Relaxed surfaces of Pd6AuHg (C2/m)

Miller indices refer to the conventional cell with roughly a = 9.1 Å, b = 4.0 Å, c = 8.0 Å, beta = 116.3°. A slab's termination, or an adsorbate's site, needn't be the most stable one. Unless it was free, the lattice is the bulk crystal's, which may come from another functional.

A (112) slab (4 Au, 4 Hg and 24 Pd atoms), relaxed in RPBE:
32
Lattice="5.0023 0 0 -0.0016 11.4199 0 0 0 21.34" pbc="T T F"
Hg 3.391 8.558 6.957
Au 3.394 2.858 7.124
Pd 3.411 0.014 7.172
Pd 0.882 1.445 7.174
Pd 0.872 4.287 7.219
Pd 3.373 5.695 7.216
Pd 0.875 7.102 7.201
Pd 0.884 10.006 7.154
Hg 1.743 0.001 9.485
Pd 4.249 1.444 9.502
Pd 1.764 2.876 9.505
Pd 4.241 4.295 9.533
Au 1.737 5.711 9.537
Pd 4.238 7.136 9.506
Pd 1.754 8.546 9.463
Pd 4.242 9.963 9.478
Pd 2.612 1.41 11.838
Pd 2.622 7.138 11.834
Au 0.12 8.563 11.803
Pd 2.618 9.979 11.807
Pd 0.093 11.398 11.835
Hg 0.116 2.853 11.855
Pd 2.618 4.311 11.862
Pd 0.104 5.728 11.877
Pd 0.982 7.172 14.139
Pd 3.487 8.579 14.124
Pd 0.985 9.987 14.121
Pd 0.977 1.41 14.166
Pd 3.45 2.841 14.168
Pd 0.973 4.268 14.186
Au 3.465 11.416 14.216
Hg 3.468 5.717 14.383

A (112) slab with H added as an adsorbate (4 Au, 1 H, 4 Hg and 24 Pd atoms), relaxed in RPBE with the first 16 atoms held:
33
Lattice="5.0023 0 0 -0.0016 11.4199 0 0 0 21.34" pbc="T T F"
Hg 3.391 8.558 5.707
Pd 3.411 0.014 5.922
Pd 0.882 1.445 5.924
Au 3.394 2.858 5.874
Pd 0.884 10.006 5.904
Pd 0.872 4.287 5.969
Pd 3.373 5.695 5.966
Pd 0.875 7.102 5.951
Hg 1.743 0.001 8.235
Pd 1.754 8.546 8.213
Pd 4.242 9.963 8.228
Pd 4.249 1.444 8.252
Pd 1.764 2.876 8.255
Pd 4.241 4.295 8.283
Au 1.737 5.711 8.287
Pd 4.238 7.136 8.256
Pd 2.613 1.412 10.59
Hg 0.118 2.854 10.606
Pd 2.618 4.312 10.615
Pd 0.098 5.73 10.633
Pd 2.618 7.14 10.587
Au 0.113 8.561 10.574
Pd 2.616 9.976 10.567
Pd 0.09 11.397 10.588
Pd 0.974 1.414 12.923
Pd 3.447 2.839 12.924
Pd 0.971 4.265 12.94
Pd 0.983 7.143 12.92
Pd 3.479 8.582 12.91
Pd 0.969 10.013 12.911
Au 3.476 0.009 12.97
Hg 3.476 5.702 13.137
H 1.824 8.597 13.621

A (112) slab with H added as an adsorbate (4 Au, 1 H, 4 Hg and 24 Pd atoms), relaxed in RPBE with the first 16 atoms held:
33
Lattice="5.0023 0 0 -0.0016 11.4199 0 0 0 21.34" pbc="T T F"
Hg 3.391 8.558 5.707
Pd 3.411 0.014 5.922
Pd 0.882 1.445 5.924
Au 3.394 2.858 5.874
Pd 0.884 10.006 5.904
Pd 0.872 4.287 5.969
Pd 3.373 5.695 5.966
Pd 0.875 7.102 5.951
Hg 1.743 0.001 8.235
Pd 1.754 8.546 8.213
Pd 4.242 9.963 8.228
Pd 4.249 1.444 8.252
Pd 1.764 2.876 8.255
Pd 4.241 4.295 8.283
Au 1.737 5.711 8.287
Pd 4.238 7.136 8.256
Pd 2.599 1.414 10.597
Hg 0.106 2.853 10.614
Pd 2.604 4.309 10.621
Pd 0.094 5.731 10.626
Pd 2.615 7.136 10.584
Au 0.114 8.563 10.553
Pd 2.611 9.979 10.556
Pd 0.084 11.397 10.59
Pd 0.964 7.165 12.885
Pd 3.474 8.577 12.873
Pd 0.961 9.988 12.87
Pd 0.961 1.39 12.977
Pd 3.434 2.832 12.969
Pd 0.951 4.289 12.985
Au 3.435 11.399 12.962
Hg 3.448 5.728 13.134
H 0.124 2.818 13.658

A (112) slab with H added as an adsorbate (4 Au, 1 H, 4 Hg and 24 Pd atoms), relaxed in RPBE with the first 16 atoms held:
33
Lattice="5.0023 0 0 -0.0016 11.4199 0 0 0 21.34" pbc="T T F"
Hg 3.391 8.558 5.707
Pd 3.411 0.014 5.922
Pd 0.882 1.445 5.924
Au 3.394 2.858 5.874
Pd 0.884 10.006 5.904
Pd 0.872 4.287 5.969
Pd 3.373 5.695 5.966
Pd 0.875 7.102 5.951
Hg 1.743 0.001 8.235
Pd 1.754 8.546 8.213
Pd 4.242 9.963 8.228
Pd 4.249 1.444 8.252
Pd 1.764 2.876 8.255
Pd 4.241 4.295 8.283
Au 1.737 5.711 8.287
Pd 4.238 7.136 8.256
Pd 2.603 1.41 10.596
Hg 0.101 2.856 10.601
Pd 2.604 4.31 10.612
Pd 0.084 5.733 10.624
Pd 2.6 7.138 10.585
Au 0.094 8.563 10.567
Pd 2.592 9.979 10.563
Pd 0.073 11.395 10.591
Pd 0.948 1.433 12.92
Pd 3.423 2.845 12.921
Pd 0.938 4.27 12.933
Pd 0.953 7.14 12.894
Pd 3.428 8.571 12.9
Pd 0.946 9.996 12.916
Au 3.412 0.034 12.994
Hg 3.438 5.706 13.137
H 4.374 9.851 13.675

A (112) slab with OH added as an adsorbate (4 Au, 1 H, 4 Hg, 1 O and 24 Pd atoms), relaxed in RPBE with the first 16 atoms held:
34
Lattice="5.0023 0 0 -0.0016 11.4199 0 0 0 21.34" pbc="T T F"
Hg 3.391 8.558 5.707
Pd 3.411 0.014 5.922
Pd 0.882 1.445 5.924
Au 3.394 2.858 5.874
Pd 0.884 10.006 5.904
Pd 0.872 4.287 5.969
Pd 3.373 5.695 5.966
Pd 0.875 7.102 5.951
Hg 1.743 0.001 8.235
Pd 1.754 8.546 8.213
Pd 4.242 9.963 8.228
Pd 4.249 1.444 8.252
Pd 1.764 2.876 8.255
Pd 4.241 4.295 8.283
Au 1.737 5.711 8.287
Pd 4.238 7.136 8.256
Au 0.122 8.56 10.544
Pd 2.602 9.985 10.549
Pd 2.598 1.415 10.579
Hg 0.1 2.853 10.602
Pd 2.605 4.305 10.605
Pd 2.607 7.129 10.571
Pd 0.1 11.377 10.642
Pd 0.113 5.745 10.676
Pd 3.426 8.566 12.79
Pd 0.899 1.425 12.928
Pd 3.382 2.837 12.918
Pd 0.903 4.251 12.947
Pd 0.87 10.012 12.935
Au 3.373 0.017 12.956
Pd 0.882 7.141 12.967
Hg 3.386 5.684 13.113
O 0.977 8.61 14.566
H 1.86 8.637 14.979

A (112) slab with OH added as an adsorbate (4 Au, 1 H, 4 Hg, 1 O and 24 Pd atoms), relaxed in RPBE with the first 16 atoms held:
34
Lattice="5.0023 0 0 -0.0016 11.4199 0 0 0 21.34" pbc="T T F"
Hg 3.391 8.558 5.707
Pd 3.411 0.014 5.922
Pd 0.882 1.445 5.924
Au 3.394 2.858 5.874
Pd 0.884 10.006 5.904
Pd 0.872 4.287 5.969
Pd 3.373 5.695 5.966
Pd 0.875 7.102 5.951
Hg 1.743 0.001 8.235
Pd 1.754 8.546 8.213
Pd 4.242 9.963 8.228
Pd 4.249 1.444 8.252
Pd 1.764 2.876 8.255
Pd 4.241 4.295 8.283
Au 1.737 5.711 8.287
Pd 4.238 7.136 8.256
Pd 2.603 1.422 10.576
Hg 0.106 2.856 10.595
Pd 2.61 4.306 10.6
Pd 0.112 5.735 10.648
Pd 2.621 7.142 10.574
Au 0.106 8.562 10.581
Pd 2.615 9.978 10.554
Pd 0.1 11.394 10.615
Au 3.441 0.052 12.94
Pd 0.953 1.457 12.918
Pd 3.435 2.845 12.925
Pd 0.961 4.232 12.936
Pd 0.937 7.065 12.901
Pd 3.514 8.588 12.892
Pd 0.929 10.091 12.876
Hg 3.457 5.667 13.092
O 1.74 8.612 14.274
H 1.77 8.662 15.243
